Relaxed structures from a DFT study of Sc on W's site in free-standing monolayer 2H-WS2

They can include metastable forms and reference structures, such as a clean host or a free molecule. Learned potentials proposed many of the starting structures, and made any amorphous part.

A slab (S72ScW35, charge +2, net moment 1 μB), relaxed in r2SCAN+rVV10:
108
Lattice="19.0199 0 0 -9.5099 16.4717 0 0 0 19" pbc="T T F"
S 6.344 1.834 7.935
S 9.508 1.83 7.93
S 12.671 1.834 7.935
S -0.001 1.969 7.947
S 4.761 4.573 7.936
S 7.924 4.575 7.936
S 11.091 4.575 7.936
S 14.254 4.573 7.936
S -1.604 4.653 7.923
S 1.599 4.655 7.921
S -3.179 7.338 7.933
S -0.002 7.348 7.933
S 3.174 7.338 7.933
S 6.343 7.317 7.931
S 9.508 7.314 7.934
S 12.672 7.317 7.931
S -4.746 10.05 7.931
S -1.584 10.068 7.93
S 1.58 10.068 7.93
S 4.742 10.051 7.931
S 7.922 10.054 7.935
S 11.093 10.055 7.935
S -6.295 12.763 7.93
S -3.148 12.795 7.931
S -0.002 12.802 7.929
S 3.144 12.795 7.931
S 6.292 12.763 7.931
S -7.805 15.493 7.941
S -4.683 15.527 7.923
S 4.681 15.529 7.926
S 7.802 15.493 7.942
S -1.571 15.551 7.933
S 1.566 15.551 7.933
S 3.143 1.819 7.961
S 15.87 1.821 7.96
S 9.509 12.813 7.951
W 6.365 0.003 9.5
W 9.508 0.002 9.5
W 12.649 0.003 9.5
W 4.747 2.737 9.5
W 7.929 2.743 9.5
W 11.086 2.743 9.5
W 14.267 2.737 9.5
W -1.591 2.864 9.5
W 1.583 2.869 9.5
W -0.002 5.526 9.5
W 3.187 5.513 9.5
W 6.339 5.494 9.5
W 9.508 5.487 9.5
W 12.675 5.494 9.5
W 15.829 5.514 9.5
W 4.758 8.232 9.5
W 7.923 8.228 9.5
W 11.092 8.228 9.5
W 14.257 8.232 9.5
W -1.59 8.251 9.5
W 1.585 8.251 9.5
W -3.163 10.97 9.5
W -0.002 10.978 9.5
W 3.159 10.971 9.5
W 6.323 10.951 9.5
W 9.507 10.974 9.5
W 12.693 10.951 9.5
W -7.858 13.67 9.5
W -4.724 13.704 9.5
W -1.572 13.717 9.5
W 1.568 13.717 9.5
W 4.719 13.704 9.5
W 7.854 13.673 9.5
W -6.241 16.408 9.5
W 6.242 16.412 9.501
Sc 9.508 16.457 9.501
S 3.143 1.819 11.039
S 15.87 1.822 11.041
S 9.509 12.812 11.049
S 6.344 1.834 11.065
S 9.508 1.83 11.07
S 12.67 1.834 11.066
S -0.001 1.969 11.053
S 4.761 4.573 11.064
S 7.924 4.575 11.064
S 11.091 4.575 11.064
S 14.254 4.573 11.064
S -1.604 4.653 11.077
S 1.599 4.655 11.079
S -3.179 7.338 11.067
S -0.002 7.348 11.067
S 3.174 7.338 11.067
S 6.343 7.317 11.069
S 9.508 7.314 11.065
S 12.672 7.317 11.069
S -4.746 10.05 11.069
S -1.584 10.068 11.07
S 1.58 10.068 11.07
S 4.742 10.05 11.069
S 7.922 10.054 11.065
S 11.093 10.055 11.065
S -6.295 12.763 11.07
S -3.148 12.795 11.068
S -0.002 12.802 11.071
S 3.144 12.795 11.069
S 6.291 12.763 11.07
S -7.804 15.492 11.059
S -4.683 15.527 11.077
S 4.681 15.529 11.075
S 7.802 15.493 11.06
S -1.571 15.551 11.067
S 1.566 15.551 11.067

A slab (S72ScW35, net moment 1 μB), relaxed in r2SCAN+rVV10:
108
Lattice="19.0199 0 0 -9.5099 16.4717 0 0 0 19" pbc="T T F"
S 6.346 1.834 7.938
S 9.513 1.833 7.937
S 12.675 1.833 7.94
S 0.004 1.959 7.937
S -1.598 4.633 7.936
S 1.599 4.641 7.929
S 4.761 4.579 7.935
S 7.928 4.577 7.938
S 11.094 4.577 7.939
S 14.261 4.579 7.939
S -3.173 7.337 7.934
S 0.001 7.348 7.932
S 3.175 7.338 7.934
S 6.343 7.32 7.937
S 9.512 7.32 7.939
S 12.679 7.319 7.938
S -4.741 10.053 7.935
S -1.579 10.068 7.934
S 1.582 10.07 7.934
S 4.745 10.056 7.935
S 7.926 10.061 7.938
S 11.095 10.061 7.94
S -6.286 12.765 7.929
S -3.144 12.798 7.935
S 0.003 12.807 7.935
S 3.149 12.799 7.934
S 6.291 12.769 7.932
S -7.803 15.487 7.936
S -4.686 15.534 7.927
S 4.7 15.54 7.939
S 7.817 15.489 7.939
S -1.565 15.552 7.934
S 1.572 15.552 7.935
S 3.161 1.818 7.956
S 15.854 1.828 7.951
S 9.516 12.826 7.959
W 9.512 0.002 9.502
W 12.65 -0.001 9.503
W 4.755 2.748 9.499
W 7.93 2.747 9.501
W 11.094 2.748 9.502
W 14.265 2.746 9.502
W -1.595 2.817 9.5
W 1.582 2.836 9.498
W -3.183 5.519 9.501
W 0.003 5.532 9.5
W 3.186 5.516 9.499
W 6.343 5.492 9.5
W 9.511 5.491 9.502
W 12.678 5.492 9.502
W -4.754 8.235 9.502
W -1.584 8.247 9.501
W 1.587 8.249 9.5
W 4.756 8.236 9.501
W 7.926 8.234 9.501
W 11.097 8.233 9.502
W -6.321 10.956 9.502
W -3.157 10.972 9.502
W 0.001 10.981 9.502
W 3.16 10.975 9.502
W 6.327 10.956 9.502
W 9.508 10.982 9.502
W -7.841 13.669 9.5
W -4.719 13.707 9.501
W -1.57 13.721 9.502
W 1.576 13.722 9.502
W 4.722 13.705 9.503
W 7.846 13.686 9.501
W -6.247 16.428 9.499
W 6.275 16.446 9.502
Sc -9.501 16.468 9.499
W -3.138 16.469 9.5
S 3.161 1.819 11.04
S 9.517 12.827 11.044
S 6.344 1.835 11.061
S 9.511 1.834 11.066
S 12.675 1.833 11.066
S 15.856 1.829 11.052
S 0.006 1.959 11.061
S -1.597 4.633 11.064
S 1.599 4.64 11.069
S 4.76 4.578 11.063
S 7.927 4.576 11.064
S 11.094 4.577 11.066
S 14.262 4.58 11.065
S -3.172 7.337 11.069
S 0.002 7.347 11.068
S 3.175 7.336 11.066
S 6.343 7.32 11.065
S 9.511 7.319 11.065
S 12.679 7.319 11.067
S -4.741 10.053 11.068
S -1.579 10.067 11.069
S 1.582 10.068 11.069
S 4.744 10.055 11.068
S 7.926 10.061 11.065
S 11.095 10.062 11.063
S -6.286 12.766 11.073
S -3.145 12.798 11.068
S 0.002 12.807 11.069
S 3.149 12.798 11.071
S 6.292 12.768 11.072
S -7.803 15.488 11.063
S -4.687 15.535 11.072
S 4.701 15.54 11.066
S 7.819 15.49 11.063
S -1.566 15.553 11.068
S 1.571 15.552 11.07

A slab (S72ScW35, net moment 3 μB), relaxed in r2SCAN+rVV10:
108
Lattice="19.0199 0 0 -9.5099 16.4717 0 0 0 19" pbc="T T F"
S 6.344 1.832 7.936
S 9.51 1.831 7.934
S 12.676 1.832 7.936
S 0.001 1.949 7.923
S -1.596 4.631 7.927
S 1.596 4.631 7.927
S 4.759 4.577 7.936
S 7.927 4.576 7.936
S 11.094 4.576 7.936
S 14.261 4.578 7.936
S -3.173 7.334 7.933
S 0 7.342 7.933
S 3.173 7.334 7.933
S 6.342 7.319 7.934
S 9.51 7.318 7.936
S 12.678 7.319 7.934
S -4.745 10.056 7.933
S -1.581 10.068 7.932
S 1.581 10.068 7.932
S 4.745 10.055 7.933
S 7.925 10.06 7.936
S 11.095 10.061 7.936
S -6.297 12.774 7.926
S -3.151 12.8 7.933
S 0 12.806 7.932
S 3.151 12.8 7.933
S 6.297 12.773 7.926
S -7.822 15.497 7.923
S -4.701 15.538 7.926
S 4.702 15.538 7.927
S 7.823 15.497 7.923
S -1.571 15.552 7.933
S 1.572 15.552 7.933
S 3.16 1.824 7.956
S 15.86 1.824 7.956
S 9.51 12.823 7.955
Sc 0.001 0 9.5
W 9.51 0 9.499
W 4.757 2.746 9.5
W 7.928 2.745 9.499
W 11.092 2.745 9.498
W 14.263 2.746 9.499
W -1.589 2.832 9.5
W 1.59 2.832 9.5
W -3.181 5.512 9.499
W 0 5.522 9.5
W 3.181 5.512 9.5
W 6.342 5.492 9.499
W 9.51 5.49 9.498
W 12.678 5.492 9.499
W -4.756 8.235 9.498
W -1.586 8.247 9.499
W 1.586 8.247 9.499
W 4.756 8.235 9.499
W 7.924 8.232 9.499
W 11.096 8.232 9.498
W -6.326 10.961 9.498
W -3.161 10.974 9.498
W 0 10.981 9.499
W 3.161 10.974 9.499
W 6.326 10.96 9.499
W 9.51 10.978 9.499
W -7.852 13.679 9.499
W -4.728 13.711 9.499
W -1.574 13.721 9.499
W 1.574 13.721 9.499
W 4.728 13.71 9.499
W 7.852 13.679 9.5
W -6.262 16.431 9.5
W 6.263 16.431 9.5
W -3.145 16.469 9.499
W 3.146 16.469 9.499
S 3.16 1.824 11.044
S 15.86 1.824 11.043
S 9.51 12.822 11.043
S 6.345 1.832 11.062
S 9.51 1.832 11.063
S 12.675 1.832 11.062
S 0 1.948 11.077
S -1.596 4.631 11.073
S 1.596 4.631 11.073
S 4.76 4.578 11.062
S 7.927 4.576 11.061
S 11.093 4.576 11.061
S 14.26 4.578 11.062
S -3.174 7.335 11.065
S 0 7.342 11.065
S 3.174 7.334 11.065
S 6.342 7.319 11.063
S 9.51 7.318 11.061
S 12.678 7.319 11.063
S -4.745 10.056 11.064
S -1.581 10.068 11.066
S 1.581 10.068 11.066
S 4.745 10.055 11.065
S 7.925 10.06 11.062
S 11.095 10.06 11.061
S -6.297 12.774 11.072
S -3.151 12.8 11.065
S 0 12.806 11.066
S 3.151 12.8 11.065
S 6.296 12.773 11.072
S -7.822 15.497 11.077
S -4.7 15.537 11.073
S 4.701 15.537 11.072
S 7.823 15.497 11.077
S -1.571 15.552 11.065
S 1.572 15.552 11.064

A slab (S72ScW35, charge +1, net moment 2 μB), relaxed in r2SCAN+rVV10:
108
Lattice="19.0199 0 0 -9.5099 16.4717 0 0 0 19" pbc="T T F"
S 6.347 1.835 7.936
S 9.512 1.834 7.933
S 12.676 1.835 7.936
S 0.002 1.967 7.943
S -1.598 4.647 7.928
S 1.602 4.646 7.928
S 4.763 4.578 7.936
S 7.929 4.577 7.936
S 11.095 4.577 7.936
S 14.26 4.578 7.936
S -3.174 7.338 7.933
S 0.002 7.349 7.932
S 3.177 7.338 7.932
S 6.345 7.319 7.933
S 9.512 7.319 7.936
S 12.678 7.319 7.933
S -4.741 10.053 7.932
S -1.579 10.069 7.931
S 1.582 10.069 7.931
S 4.745 10.053 7.932
S 7.928 10.059 7.936
S 11.096 10.059 7.936
S -6.285 12.764 7.929
S -3.144 12.798 7.932
S 0.002 12.806 7.931
S 3.147 12.798 7.932
S 6.288 12.764 7.929
S -7.805 15.488 7.943
S -4.685 15.535 7.928
S 4.688 15.535 7.929
S 7.808 15.489 7.943
S -1.566 15.553 7.932
S 1.569 15.553 7.933
S 3.159 1.823 7.957
S 15.865 1.823 7.957
S 9.512 12.826 7.957
Sc 0.002 0 9.501
W 6.373 0.001 9.5
W 9.511 0.004 9.5
W 12.65 0.002 9.5
W 4.756 2.745 9.5
W 7.931 2.747 9.5
W 11.093 2.747 9.5
W 14.268 2.745 9.5
W -1.586 2.847 9.5
W 1.59 2.846 9.5
W -3.185 5.517 9.5
W 0.002 5.532 9.5
W 3.188 5.517 9.5
W 6.345 5.494 9.5
W 9.512 5.491 9.5
W 12.678 5.494 9.5
W 4.759 8.235 9.5
W 7.926 8.232 9.5
W 11.098 8.232 9.5
W 14.264 8.235 9.5
W -1.585 8.25 9.5
W 1.588 8.25 9.5
W -6.324 10.954 9.5
W -3.157 10.973 9.5
W 0.002 10.982 9.5
W 3.16 10.973 9.5
W 6.327 10.954 9.5
W 9.512 10.983 9.5
W -7.839 13.673 9.5
W -4.718 13.706 9.5
W -1.57 13.721 9.5
W 1.574 13.721 9.5
W 4.721 13.706 9.5
W 7.842 13.673 9.5
W -6.249 16.425 9.5
W 6.252 16.424 9.5
S 3.159 1.823 11.043
S 15.865 1.823 11.043
S 9.512 12.826 11.043
S 6.347 1.835 11.063
S 9.512 1.834 11.066
S 12.676 1.835 11.064
S 0.002 1.968 11.057
S -1.598 4.647 11.071
S 1.602 4.646 11.071
S 4.763 4.579 11.063
S 7.929 4.577 11.063
S 11.094 4.577 11.064
S 14.26 4.578 11.064
S -3.174 7.338 11.067
S 0.002 7.349 11.068
S 3.177 7.338 11.067
S 6.345 7.319 11.066
S 9.512 7.318 11.064
S 12.678 7.319 11.066
S -4.741 10.053 11.067
S -1.579 10.069 11.069
S 1.582 10.069 11.069
S 4.744 10.053 11.067
S 7.928 10.059 11.064
S 11.096 10.059 11.063
S -6.285 12.763 11.071
S -3.144 12.798 11.068
S 0.002 12.806 11.069
S 3.147 12.797 11.068
S 6.288 12.763 11.071
S -7.804 15.488 11.058
S -4.685 15.535 11.071
S 4.687 15.534 11.072
S 7.807 15.488 11.058
S -1.566 15.553 11.067
S 1.569 15.553 11.067

A slab (S72ScW35, charge +1), relaxed in r2SCAN+rVV10:
108
Lattice="19.0199 0 0 -9.5099 16.4717 0 0 0 19" pbc="T T F"
S 6.339 1.835 7.935
S 9.51 1.832 7.934
S 12.669 1.831 7.937
S -1.605 4.64 7.937
S 4.757 4.573 7.935
S 7.922 4.574 7.935
S 11.09 4.577 7.936
S 14.256 4.577 7.942
S 1.594 4.664 7.919
S -3.178 7.34 7.932
S 3.173 7.341 7.932
S 6.34 7.321 7.931
S 9.509 7.316 7.934
S 12.673 7.317 7.934
S -0.003 7.351 7.932
S -4.743 10.05 7.93
S -1.583 10.068 7.931
S 1.58 10.073 7.93
S 4.743 10.058 7.931
S 7.919 10.057 7.933
S 11.092 10.058 7.938
S -6.295 12.763 7.934
S -3.145 12.795 7.931
S 0.003 12.805 7.93
S 3.146 12.799 7.929
S 6.299 12.773 7.941
S 9.518 12.811 7.949
S -7.799 15.495 7.947
S -4.674 15.522 7.918
S 4.7 15.542 7.943
S 7.819 15.498 7.947
S -1.567 15.551 7.934
S 1.571 15.553 7.933
S 3.132 1.809 7.971
S 15.854 1.839 7.953
S 0.008 1.972 7.95
Sc 0.002 0 9.506
W 6.367 0.001 9.499
W 9.51 0.001 9.5
W 12.647 0.003 9.503
W 4.743 2.739 9.498
W 7.926 2.743 9.498
W 11.09 2.748 9.501
W 14.258 2.741 9.505
W -1.612 2.829 9.505
W 1.57 2.885 9.502
W -3.188 5.524 9.503
W 0 5.535 9.502
W 3.184 5.515 9.498
W 6.338 5.494 9.497
W 9.505 5.489 9.499
W 12.672 5.493 9.502
W -1.59 8.25 9.501
W 4.755 8.238 9.498
W 7.924 8.231 9.498
W 11.092 8.23 9.5
W 14.259 8.234 9.501
W 1.584 8.256 9.499
W -6.321 10.951 9.5
W -3.162 10.971 9.5
W -0.002 10.981 9.5
W 3.16 10.977 9.5
W 6.325 10.952 9.5
W 9.502 10.978 9.5
W -7.869 13.662 9.501
W -4.718 13.706 9.5
W -1.569 13.717 9.499
W 1.575 13.721 9.501
W 4.715 13.704 9.503
W 7.874 13.695 9.503
W -6.228 16.389 9.501
W 6.285 16.443 9.506
S 3.135 1.81 11.03
S 6.339 1.835 11.061
S 9.508 1.832 11.066
S 12.666 1.832 11.069
S 15.853 1.84 11.057
S 0.011 1.975 11.059
S -1.604 4.643 11.069
S 4.758 4.574 11.061
S 7.921 4.575 11.061
S 11.088 4.578 11.065
S 14.255 4.579 11.065
S 1.597 4.666 11.082
S -3.178 7.342 11.071
S 3.174 7.341 11.064
S 6.34 7.32 11.063
S 9.508 7.316 11.063
S 12.672 7.318 11.067
S -0.002 7.353 11.068
S -4.743 10.051 11.07
S -1.583 10.069 11.069
S 1.58 10.073 11.069
S 4.743 10.055 11.067
S 7.919 10.055 11.065
S 11.092 10.058 11.061
S -6.294 12.763 11.066
S -3.145 12.795 11.067
S 0.002 12.805 11.069
S 3.145 12.797 11.073
S 6.299 12.77 11.063
S 9.52 12.809 11.054
S -7.794 15.494 11.058
S -4.673 15.522 11.081
S 4.698 15.54 11.065
S 7.818 15.495 11.064
S -1.568 15.551 11.065
S 1.568 15.552 11.07

A slab (S72ScW35, charge +1, net moment 2 μB), relaxed in HSE06:
108
Lattice="18.9535 0 0 -9.4768 16.4142 0 0 0 19" pbc="T T F"
S 6.324 1.829 7.941
S 9.477 1.828 7.938
S 12.63 1.829 7.94
S -0.001 1.97 7.948
S -1.595 4.636 7.931
S 1.595 4.633 7.931
S 4.746 4.563 7.941
S 7.9 4.561 7.941
S 11.054 4.561 7.941
S 14.208 4.562 7.941
S -3.165 7.313 7.938
S 0 7.325 7.937
S 3.165 7.313 7.937
S 6.321 7.293 7.938
S 9.477 7.292 7.941
S 12.632 7.293 7.938
S -4.726 10.017 7.937
S -1.575 10.034 7.936
S 1.575 10.034 7.936
S 4.726 10.017 7.937
S 7.898 10.023 7.941
S 11.055 10.023 7.941
S -6.262 12.716 7.932
S 6.262 12.716 7.931
S -3.134 12.752 7.937
S 0 12.761 7.936
S 3.133 12.752 7.936
S -7.771 15.429 7.946
S 7.771 15.43 7.948
S -4.667 15.479 7.931
S -1.562 15.499 7.937
S 1.561 15.499 7.937
S 4.665 15.477 7.93
S 3.147 1.816 7.963
S 15.81 1.815 7.964
S 9.478 12.781 7.963
W 6.349 0 9.5
W 9.476 0.004 9.5
W 12.604 0.001 9.5
W 4.74 2.737 9.5
W 7.902 2.737 9.5
W 11.053 2.737 9.5
W 14.215 2.736 9.5
W -1.582 2.848 9.5
W 1.584 2.843 9.5
W -3.175 5.498 9.5
W 0 5.514 9.5
W 3.175 5.499 9.5
W 6.321 5.474 9.5
W 9.477 5.471 9.5
W 12.633 5.474 9.5
W -1.582 8.222 9.5
W 1.582 8.221 9.5
W 4.741 8.205 9.5
W 7.897 8.203 9.5
W 11.057 8.202 9.5
W 14.212 8.205 9.5
W -6.303 10.915 9.5
W -3.148 10.934 9.5
W 0 10.943 9.5
W 3.148 10.934 9.5
W 6.303 10.915 9.5
W 9.476 10.94 9.5
W -7.806 13.619 9.501
W 7.806 13.62 9.5
W -4.702 13.658 9.501
W -1.566 13.673 9.5
W 1.566 13.673 9.5
W 4.702 13.657 9.5
Sc -9.472 16.412 9.5
W -6.221 16.365 9.501
W 6.22 16.36 9.5
S 3.147 1.816 11.037
S 15.81 1.815 11.035
S 9.477 12.781 11.037
S 6.324 1.829 11.059
S 9.477 1.828 11.062
S 12.63 1.829 11.059
S -0.001 1.97 11.053
S -1.595 4.636 11.07
S 1.595 4.633 11.069
S 4.746 4.563 11.06
S 7.9 4.561 11.059
S 11.054 4.561 11.059
S 14.208 4.562 11.059
S -3.165 7.313 11.062
S 0 7.325 11.063
S 3.165 7.313 11.063
S 6.321 7.293 11.062
S 9.477 7.292 11.059
S 12.632 7.293 11.062
S -4.726 10.017 11.063
S -1.575 10.034 11.064
S 1.575 10.034 11.064
S 4.726 10.017 11.063
S 7.898 10.023 11.06
S 11.055 10.022 11.059
S -6.261 12.716 11.07
S 6.262 12.716 11.069
S -3.134 12.752 11.063
S 0 12.761 11.064
S 3.133 12.752 11.063
S -7.771 15.429 11.055
S 7.77 15.43 11.052
S -4.667 15.479 11.07
S -1.561 15.499 11.063
S 1.561 15.499 11.062
S 4.665 15.478 11.069

A slab (S72ScW35, charge +1), relaxed in HSE06:
108
Lattice="18.9535 0 0 -9.4768 16.4142 0 0 0 19" pbc="T T F"
S 6.318 1.828 7.939
S 9.478 1.826 7.936
S 12.626 1.826 7.937
S -1.597 4.625 7.939
S 4.743 4.556 7.939
S 7.897 4.558 7.938
S 11.053 4.561 7.938
S 14.208 4.561 7.945
S 1.591 4.652 7.921
S -3.166 7.313 7.935
S -0.002 7.325 7.936
S 3.164 7.314 7.936
S 6.32 7.293 7.934
S 9.478 7.289 7.936
S 12.631 7.291 7.937
S -4.725 10.015 7.933
S -1.576 10.032 7.933
S 1.576 10.037 7.932
S 4.728 10.021 7.931
S 7.893 10.02 7.934
S 11.055 10.021 7.941
S -6.272 12.719 7.937
S -3.133 12.749 7.934
S 6.279 12.727 7.94
S 0.004 12.761 7.932
S 3.138 12.755 7.929
S 9.488 12.762 7.948
S -7.76 15.438 7.949
S 7.786 15.44 7.945
S -4.652 15.466 7.92
S -1.56 15.498 7.937
S 1.567 15.499 7.934
S 4.683 15.489 7.942
S 3.121 1.802 7.98
S 15.8 1.835 7.954
S 0.011 1.976 7.952
W 6.347 0 9.498
W 9.48 0.001 9.497
W 12.604 0.004 9.498
W 4.732 2.731 9.499
W 7.9 2.734 9.497
W 11.053 2.739 9.498
W 14.208 2.73 9.501
W -1.611 2.823 9.503
W 1.564 2.886 9.502
W -3.174 5.504 9.501
W 0.002 5.515 9.501
W 3.174 5.496 9.498
W 6.318 5.474 9.496
W 9.474 5.47 9.496
W 12.629 5.474 9.499
W -1.584 8.221 9.498
W 1.581 8.226 9.497
W 4.741 8.209 9.495
W 7.899 8.201 9.495
W 11.055 8.199 9.497
W 14.211 8.205 9.498
W -6.297 10.913 9.498
W -3.149 10.932 9.497
W 0 10.943 9.496
W 3.151 10.939 9.495
W 6.304 10.912 9.495
W 9.469 10.937 9.497
W -7.844 13.607 9.499
W 7.848 13.648 9.498
W -4.699 13.658 9.498
W -1.563 13.67 9.497
W 1.572 13.673 9.496
W 4.7 13.656 9.497
W -6.196 16.325 9.501
Sc -9.473 16.412 9.5
W 6.264 16.382 9.5
S 3.123 1.802 11.023
S 15.799 1.833 11.05
S 9.487 12.761 11.047
S 6.32 1.829 11.057
S 9.477 1.826 11.058
S 12.623 1.825 11.061
S 0.013 1.975 11.052
S -1.597 4.627 11.065
S 4.745 4.558 11.057
S 7.897 4.559 11.055
S 11.051 4.562 11.058
S 14.206 4.563 11.057
S 1.593 4.654 11.08
S -3.166 7.316 11.064
S -0.001 7.328 11.062
S 3.166 7.316 11.057
S 6.32 7.294 11.056
S 9.476 7.29 11.056
S 12.63 7.292 11.06
S -4.725 10.016 11.063
S -1.575 10.034 11.061
S 1.577 10.038 11.06
S 4.728 10.021 11.058
S 7.892 10.019 11.057
S 11.054 10.021 11.053
S -6.271 12.718 11.06
S -3.132 12.749 11.06
S 6.278 12.724 11.053
S 0.004 12.761 11.06
S 3.137 12.753 11.063
S -7.76 15.437 11.052
S 7.785 15.437 11.053
S -4.65 15.464 11.079
S -1.558 15.497 11.058
S 1.566 15.497 11.06
S 4.681 15.486 11.055

A slab (S72ScW35, net moment 1 μB), relaxed in HSE06:
108
Lattice="18.9535 0 0 -9.4768 16.4142 0 0 0 19" pbc="T T F"
S 6.323 1.827 7.943
S 9.478 1.826 7.94
S 12.63 1.826 7.942
S 0.003 1.956 7.938
S -1.592 4.619 7.938
S 1.593 4.625 7.933
S 4.744 4.563 7.94
S 7.899 4.56 7.942
S 11.054 4.561 7.941
S 14.21 4.563 7.942
S -3.162 7.311 7.938
S 0 7.321 7.937
S 3.163 7.311 7.938
S 6.32 7.294 7.941
S 9.477 7.293 7.942
S 12.634 7.293 7.94
S -4.726 10.018 7.938
S -1.575 10.033 7.937
S 1.575 10.033 7.937
S 4.727 10.02 7.938
S 7.897 10.025 7.941
S 11.055 10.025 7.943
S -6.265 12.721 7.931
S 6.268 12.723 7.933
S -3.135 12.753 7.938
S 0.001 12.762 7.937
S 3.137 12.754 7.937
S -7.774 15.431 7.936
S 7.785 15.434 7.939
S -4.672 15.479 7.931
S -1.562 15.498 7.938
S 1.565 15.497 7.938
S 4.68 15.484 7.938
S 3.15 1.812 7.963
S 15.799 1.821 7.956
S 9.482 12.779 7.963
W 9.478 0.001 9.5
W 4.74 2.739 9.5
W 7.901 2.737 9.5
W 11.054 2.738 9.5
W 14.213 2.737 9.5
W -1.59 2.814 9.5
W 1.577 2.829 9.499
W -3.172 5.499 9.5
W 0.002 5.512 9.5
W 3.173 5.497 9.5
W 6.32 5.472 9.5
W 9.477 5.471 9.5
W 12.633 5.473 9.5
W -4.739 8.206 9.5
W -1.58 8.219 9.5
W 1.58 8.22 9.5
W 4.739 8.207 9.5
W 7.897 8.204 9.5
W 11.057 8.203 9.5
W -6.3 10.919 9.5
W -3.148 10.934 9.5
W 0 10.943 9.5
W 3.148 10.936 9.5
W 6.303 10.918 9.5
W 9.474 10.94 9.5
W -7.814 13.617 9.5
W 7.816 13.634 9.5
W -4.704 13.659 9.5
W -1.566 13.673 9.5
W 1.569 13.673 9.5
W 4.704 13.656 9.5
Sc -9.467 16.409 9.498
W -6.222 16.371 9.5
W -3.129 16.411 9.5
W 3.129 16.412 9.5
W 6.245 16.384 9.5
S 3.15 1.813 11.036
S 15.8 1.821 11.043
S 9.482 12.779 11.037
S 6.322 1.828 11.057
S 9.478 1.827 11.06
S 12.63 1.826 11.058
S 0.003 1.955 11.06
S -1.592 4.619 11.062
S 1.592 4.624 11.066
S 4.743 4.563 11.059
S 7.899 4.56 11.058
S 11.054 4.561 11.059
S 14.21 4.563 11.058
S -3.162 7.311 11.063
S 0 7.321 11.063
S 3.163 7.311 11.062
S 6.32 7.294 11.059
S 9.477 7.293 11.058
S 12.634 7.293 11.06
S -4.726 10.018 11.062
S -1.574 10.032 11.063
S 1.575 10.033 11.063
S 4.727 10.019 11.062
S 7.896 10.025 11.059
S 11.055 10.025 11.057
S -6.265 12.721 11.069
S 6.268 12.723 11.067
S -3.135 12.753 11.062
S 0.001 12.761 11.063
S 3.137 12.753 11.064
S -7.775 15.432 11.063
S 7.786 15.434 11.06
S -4.672 15.479 11.069
S -1.562 15.498 11.062
S 1.565 15.497 11.063
S 4.681 15.484 11.062

A slab (S72ScW35, net moment 3 μB), relaxed in HSE06:
108
Lattice="18.9535 0 0 -9.4768 16.4142 0 0 0 19" pbc="T T F"
S 6.323 1.826 7.942
S 9.477 1.826 7.94
S 12.631 1.826 7.941
S 0 1.947 7.928
S -1.59 4.618 7.93
S 1.59 4.618 7.931
S 4.743 4.562 7.942
S 7.899 4.56 7.942
S 11.055 4.561 7.941
S 14.211 4.563 7.941
S -3.162 7.309 7.939
S 0 7.318 7.938
S 3.163 7.309 7.939
S 6.32 7.294 7.94
S 9.477 7.293 7.942
S 12.634 7.294 7.94
S -4.728 10.021 7.939
S -1.575 10.033 7.937
S 1.576 10.033 7.937
S 4.728 10.021 7.939
S 7.897 10.025 7.941
S 11.057 10.025 7.941
S -6.272 12.728 7.931
S 6.273 12.728 7.93
S -3.139 12.755 7.938
S 0 12.762 7.937
S 3.139 12.755 7.938
S -7.79 15.44 7.928
S 7.791 15.441 7.927
S -4.682 15.482 7.931
S -1.565 15.498 7.939
S 1.566 15.498 7.938
S 4.683 15.482 7.93
S 3.149 1.818 7.964
S 15.805 1.818 7.963
S 9.477 12.778 7.963
Sc 0 0 9.5
W 9.477 0.001 9.5
W 4.743 2.738 9.5
W 7.901 2.736 9.5
W 11.053 2.736 9.499
W 14.211 2.738 9.499
W -1.585 2.829 9.5
W 1.585 2.829 9.5
W -3.169 5.494 9.5
W 0 5.505 9.5
W 3.169 5.494 9.5
W 6.32 5.474 9.5
W 9.477 5.471 9.5
W 12.634 5.474 9.5
W -4.739 8.207 9.5
W -1.581 8.219 9.5
W 1.581 8.219 9.5
W 4.74 8.206 9.5
W 7.897 8.204 9.5
W 11.057 8.204 9.5
W -6.303 10.923 9.5
W -3.149 10.936 9.5
W 0 10.943 9.5
W 3.15 10.936 9.5
W 6.304 10.923 9.5
W 9.477 10.938 9.5
W -7.819 13.627 9.5
W 7.82 13.627 9.5
W -4.709 13.662 9.5
W -1.568 13.674 9.5
W 1.569 13.674 9.5
W 4.71 13.662 9.499
W -6.234 16.372 9.501
W -3.134 16.412 9.5
W 3.134 16.412 9.499
W 6.235 16.372 9.499
S 3.149 1.818 11.037
S 15.804 1.818 11.036
S 9.477 12.778 11.037
S 6.323 1.826 11.059
S 9.477 1.826 11.06
S 12.631 1.826 11.058
S 0 1.947 11.073
S -1.59 4.618 11.07
S 1.59 4.618 11.07
S 4.743 4.563 11.059
S 7.899 4.56 11.058
S 11.055 4.56 11.058
S 14.211 4.563 11.058
S -3.162 7.309 11.061
S 0 7.318 11.062
S 3.163 7.309 11.061
S 6.32 7.294 11.06
S 9.477 7.293 11.058
S 12.634 7.294 11.06
S -4.728 10.021 11.061
S -1.575 10.033 11.062
S 1.576 10.033 11.062
S 4.728 10.021 11.061
S 7.897 10.025 11.058
S 11.057 10.025 11.058
S -6.272 12.728 11.07
S 6.273 12.728 11.069
S -3.139 12.755 11.062
S 0 12.762 11.062
S 3.139 12.755 11.061
S -7.79 15.441 11.073
S 7.791 15.441 11.072
S -4.682 15.482 11.07
S -1.565 15.498 11.061
S 1.566 15.498 11.061
S 4.683 15.482 11.069
